Relaxed structures: F-43m ZnS(110) on R-3c LaAlO3(11-20)

2 cells of ZnS(110) on 1 of LaAlO3(11-20), with [001] along [1-10-1]; the film is strained by −0.4% and −0.7% in the plane and +0.5% along its normal. The learned potential PET-MAD placed the film on the substrate, for up to three pairs of terminations. DFT then relaxed up to 6 Å on each side of the interface, with the rest of the substrate held and the rest of the film rigid, and the same atoms of each slab alone.

The interface (14 Al, 14 La, 42 O, 20 S and 20 Zn atoms), relaxed in r2SCAN+rVV10:
110
Lattice="5.3394 0 0 -0.0204 7.5582 0 0 0 50.4" pbc="T T F"
O 1.657 0.021 6.642
O 1.631 3.772 6.686
O 5.159 5.679 7.489
La 2.603 1.896 7.629
La 2.596 5.682 7.61
O 5.227 1.883 7.656
Al 0.149 7.535 7.733
Al 0.139 3.81 7.756
O 3.912 3.824 8.838
O 3.961 7.517 8.917
O 1.189 3.871 9.227
O 1.243 7.45 9.159
O 2.647 1.891 10.229
Al 2.665 0.006 10.354
La 5.32 1.877 10.357
Al 2.667 3.773 10.353
La 5.282 5.689 10.381
O 2.71 5.666 10.472
O 4.091 3.672 11.596
O 1.333 0.093 11.707
O 3.996 0.099 11.701
O 1.436 3.693 11.816
O -0.015 5.669 12.881
Al 0 0 13.031
La 2.665 1.89 13.031
Al -0.01 3.779 13.031
La 2.654 5.669 13.031
O -0.005 1.89 13.182
O 3.919 3.885 14.293
O 1.39 7.452 14.293
O 1.249 3.885 14.444
O 4.06 7.452 14.444
O 2.665 1.89 15.555
Al 2.67 0 15.706
La -0.005 1.89 15.706
Al 2.659 3.779 15.706
La -0.015 5.669 15.706
O 2.654 5.669 15.856
O 1.26 0.106 16.968
O 4.07 3.673 16.968
O 3.929 0.106 17.119
O 1.4 3.673 17.119
O -0.015 5.669 18.23
Al 0 0 18.381
La 2.665 1.89 18.381
Al -0.01 3.779 18.381
La 2.654 5.669 18.381
O -0.005 1.89 18.531
O 1.43 7.458 19.591
O 1.324 3.885 19.706
O 3.993 3.86 19.738
O 4.092 7.481 19.849
O 2.677 1.888 20.939
La 5.294 1.91 21.046
La 5.323 5.656 21.018
Al 2.635 3.789 21.076
Al 2.633 7.553 21.075
O 2.682 5.675 21.177
O 1.16 0.043 22.171
O 1.235 3.737 22.26
O 3.828 3.706 22.603
O 3.757 0.076 22.693
O 5.228 5.671 23.516
Al 0.039 0.014 23.567
O 5.306 1.891 23.629
Al 0.048 3.771 23.584
La 2.532 5.67 23.837
La 2.515 1.9 23.931
O 1.31 3.826 24.901
O 1.307 7.525 24.861
S 4.17 1.898 26.44
S 4.143 5.678 26.407
Zn 0.21 7.555 26.542
Zn 0.216 3.805 26.564
S 1.559 0.008 28.403
Zn 2.908 1.9 28.371
S 1.553 3.789 28.415
Zn 2.898 5.682 28.357
Zn 0.218 0.011 30.301
S 4.214 1.898 30.294
Zn 0.205 3.793 30.305
S 4.2 5.679 30.286
S 1.549 0.009 32.201
Zn 2.887 1.901 32.201
S 1.539 3.788 32.201
Zn 2.877 5.681 32.201
Zn 0.223 0.012 34.109
S 4.213 1.899 34.109
Zn 0.212 3.791 34.109
S 4.203 5.678 34.109
S 1.549 0.009 36.017
Zn 2.887 1.901 36.017
S 1.539 3.788 36.017
Zn 2.877 5.681 36.017
Zn 0.223 0.012 37.926
S 4.213 1.899 37.925
Zn 0.212 3.791 37.926
S 4.203 5.678 37.925
Zn 2.877 1.895 39.804
Zn 2.867 5.674 39.804
S 1.532 0.003 39.853
S 1.522 3.782 39.853
S 4.217 1.887 41.714
S 4.207 5.667 41.714
Zn 0.232 0 41.822
Zn 0.222 3.779 41.822
Zn 2.51 1.889 43.205
Zn 2.5 5.668 43.205
S 1.446 3.776 43.774
S 1.436 7.556 43.774

The strained slab of F-43m ZnS(110) alone (20 S and 20 Zn atoms), relaxed in r2SCAN+rVV10:
40
Lattice="5.3394 0 0 -0.0204 7.5582 0 0 0 30.72" pbc="T T F"
S 4.103 1.903 6.646
S 4.092 5.682 6.647
Zn 5.167 0.017 7.214
Zn 5.158 3.796 7.215
Zn 2.883 1.904 8.603
Zn 2.873 5.684 8.603
S 1.536 0.013 8.709
S 1.527 3.791 8.71
Zn 0.201 0.014 10.62
S 4.183 1.901 10.573
Zn 0.191 3.793 10.62
S 4.173 5.679 10.573
S 1.541 0.008 12.501
Zn 2.88 1.9 12.501
S 1.531 3.787 12.501
Zn 2.869 5.68 12.501
Zn 0.215 0.011 14.409
S 4.206 1.898 14.409
Zn 0.205 3.79 14.409
S 4.196 5.677 14.409
S 1.541 0.008 16.317
Zn 2.88 1.9 16.317
S 1.531 3.787 16.317
Zn 2.869 5.68 16.317
Zn 0.215 0.011 18.226
S 4.206 1.898 18.225
Zn 0.205 3.79 18.226
S 4.196 5.677 18.225
Zn 2.87 1.894 20.104
Zn 2.86 5.673 20.104
S 1.524 0.002 20.153
S 1.514 3.781 20.153
S 4.21 1.886 22.014
S 4.2 5.665 22.014
Zn 0.214 3.778 22.122
Zn 0.204 7.557 22.122
Zn 2.503 1.888 23.505
Zn 2.493 5.667 23.505
S 1.438 3.775 24.074
S 1.428 7.554 24.074

The interface (14 Al, 14 La, 42 O, 20 S and 20 Zn atoms), relaxed in r2SCAN+rVV10:
110
Lattice="5.3394 0 0 -0.0204 7.5582 0 0 0 50.4" pbc="T T F"
O 3.661 0.018 6.583
O 1.663 3.761 6.579
La 2.662 1.891 7.547
O -0.013 5.671 7.486
La 2.653 5.672 7.506
O -0.005 1.888 7.611
Al 0.2 3.797 7.673
Al 5.107 7.542 7.674
O 3.891 3.825 8.683
O 1.415 7.513 8.692
O 1.177 3.83 9.182
O 4.129 7.504 9.183
O 2.667 1.89 10.166
Al 2.667 0.007 10.27
La -0.005 1.89 10.273
Al 2.662 3.771 10.269
La -0.015 5.671 10.293
O 2.654 5.668 10.361
O 1.22 0.08 11.486
O 4.11 3.7 11.484
O 3.873 0.086 11.752
O 1.455 3.691 11.752
O -0.015 5.669 12.797
Al 0 0 12.947
La 2.665 1.89 12.947
Al -0.01 3.779 12.947
La 2.654 5.669 12.947
O -0.005 1.89 13.098
O 3.919 3.885 14.21
O 1.39 7.452 14.21
O 1.249 3.885 14.36
O 4.06 7.452 14.36
O 2.665 1.89 15.472
Al 2.67 0 15.622
La -0.005 1.89 15.622
Al 2.659 3.779 15.622
La -0.015 5.669 15.622
O 2.654 5.669 15.773
O 1.26 0.106 16.884
O 4.07 3.673 16.884
O 3.929 0.106 17.035
O 1.4 3.673 17.035
O -0.015 5.669 18.146
Al 0 0 18.297
La 2.665 1.89 18.297
Al -0.01 3.779 18.297
La 2.654 5.669 18.297
O -0.005 1.89 18.447
O 3.879 3.869 19.52
O 1.473 7.471 19.464
O 1.209 3.853 19.794
O 4.115 7.482 19.786
O 2.672 1.9 20.895
La 5.319 1.901 20.944
Al 2.679 3.79 21.006
La 5.318 5.669 20.959
Al 2.639 7.551 20.991
O 2.649 5.662 21.104
O 1.125 0.056 21.972
O 4.14 3.737 22.14
O 3.813 0.039 22.606
O 1.523 3.736 22.681
Al 0.171 0.017 23.458
O 5.315 5.696 23.532
O 5.314 1.862 23.64
Al 5.231 3.764 23.555
La 2.704 5.652 23.819
La 2.711 1.908 23.88
O 1.568 7.543 24.563
O 4.062 3.805 24.921
S 1.483 2.1 26.63
Zn 5.163 3.777 26.58
S 1.481 5.436 26.608
Zn 0.728 7.544 26.689
S 4.163 7.544 28.284
Zn 2.816 1.888 28.503
Zn 2.801 5.639 28.493
S 4.119 3.768 28.59
Zn 0.048 7.543 30.303
S 1.474 1.838 30.389
Zn 0.203 3.765 30.406
S 1.466 5.697 30.385
Zn 2.813 1.875 32.277
S 4.151 3.767 32.276
Zn 2.803 5.654 32.277
S 4.141 7.546 32.276
S 1.487 1.878 34.184
Zn 0.138 3.765 34.185
S 1.476 5.657 34.184
Zn 0.128 7.544 34.185
Zn 2.813 1.875 36.093
S 4.151 3.767 36.092
Zn 2.803 5.654 36.093
S 4.141 7.546 36.092
S 1.487 1.878 38.001
Zn 0.138 3.765 38.001
S 1.476 5.657 38.001
Zn 0.128 7.544 38.001
Zn 2.822 1.882 39.88
S 4.168 3.774 39.928
Zn 2.812 5.661 39.88
S 4.158 7.553 39.928
S 1.483 1.889 41.79
S 1.472 5.668 41.79
Zn 0.128 3.776 41.898
Zn 0.118 7.555 41.898
Zn 3.19 1.888 43.28
Zn 3.179 5.667 43.28
S 4.254 0 43.85
S 4.244 3.779 43.85

The interface (14 Al, 14 La, 42 O, 20 S and 20 Zn atoms), relaxed in r2SCAN+rVV10:
110
Lattice="5.3394 0 0 -0.0204 7.5582 0 0 0 50.4" pbc="T T F"
O 1.689 0.021 6.57
O 3.636 3.759 6.571
O -0.015 5.668 7.465
La 2.654 5.67 7.511
O -0.003 1.89 7.598
La 2.665 1.893 7.555
Al 5.11 3.799 7.66
Al 0.199 7.539 7.659
O 1.404 3.832 8.724
O 3.905 7.505 8.719
O 4.12 3.844 9.149
O 1.188 7.489 9.147
O 2.665 1.889 10.157
Al 2.655 0.007 10.274
La 5.334 1.892 10.279
Al 2.674 3.772 10.275
La 5.323 5.67 10.293
O 2.656 5.67 10.38
O 4.045 0.082 11.567
O 1.286 3.697 11.57
O 1.388 0.105 11.677
O 3.943 3.671 11.676
O -0.015 5.669 12.802
Al 0 0 12.952
La 2.665 1.89 12.952
Al -0.01 3.779 12.952
La 2.654 5.669 12.952
O -0.005 1.89 13.103
O 3.919 3.885 14.214
O 1.39 7.452 14.214
O 1.249 3.885 14.365
O 4.06 7.452 14.365
O 2.665 1.89 15.476
Al 2.67 0 15.627
La -0.005 1.89 15.627
Al 2.659 3.779 15.627
La -0.015 5.669 15.627
O 2.654 5.669 15.777
O 1.26 0.106 16.889
O 4.07 3.673 16.889
O 3.929 0.106 17.04
O 1.4 3.673 17.04
O -0.015 5.669 18.151
Al 0 0 18.302
La 2.665 1.89 18.302
Al -0.01 3.779 18.302
La 2.654 5.669 18.302
O -0.005 1.89 18.452
O 1.411 3.891 19.547
O 3.948 7.448 19.605
O 4.059 3.862 19.72
O 1.273 7.479 19.72
O 2.675 1.879 20.878
La 5.323 1.878 20.954
Al 2.636 3.788 20.996
La -0.013 5.663 20.962
Al 2.689 7.547 21.01
O 2.646 5.677 21.131
O 1.135 3.703 22.014
O 4.129 0.057 22.184
O 3.826 3.733 22.58
O 1.508 0.06 22.658
Al 0.171 3.761 23.482
O 5.32 5.64 23.543
Al 5.237 0.022 23.575
O 5.307 1.924 23.678
La 2.707 5.69 23.814
La 2.713 1.875 23.884
O 1.601 3.801 24.577
O 4.05 7.522 24.941
Zn 5.173 0 26.597
S 1.485 1.685 26.641
S 1.477 5.905 26.616
Zn 0.737 3.795 26.717
S 4.171 3.798 28.3
Zn 2.816 1.889 28.515
Zn 2.799 5.7 28.501
S 4.129 0.016 28.606
Zn 0.059 3.794 30.318
Zn 0.214 0.012 30.421
S 1.475 1.945 30.403
S 1.467 5.645 30.398
S 4.162 0.016 32.29
Zn 2.813 1.903 32.291
S 4.151 3.795 32.29
Zn 2.803 5.682 32.291
Zn 0.148 0.014 34.199
S 1.487 1.906 34.199
Zn 0.138 3.793 34.199
S 1.477 5.685 34.199
S 4.162 0.016 36.107
Zn 2.813 1.903 36.107
S 4.151 3.795 36.107
Zn 2.803 5.682 36.107
Zn 0.148 0.014 38.015
S 1.487 1.906 38.015
Zn 0.138 3.793 38.015
S 1.477 5.685 38.015
S 4.179 0.023 39.942
Zn 2.823 1.91 39.894
S 4.168 3.802 39.942
Zn 2.812 5.689 39.894
S 1.483 1.917 41.804
S 1.473 5.696 41.804
Zn 0.139 0.025 41.912
Zn 0.128 3.804 41.912
Zn 3.19 1.916 43.294
Zn 3.179 5.695 43.294
S 4.254 0.028 43.864
S 4.244 3.807 43.864
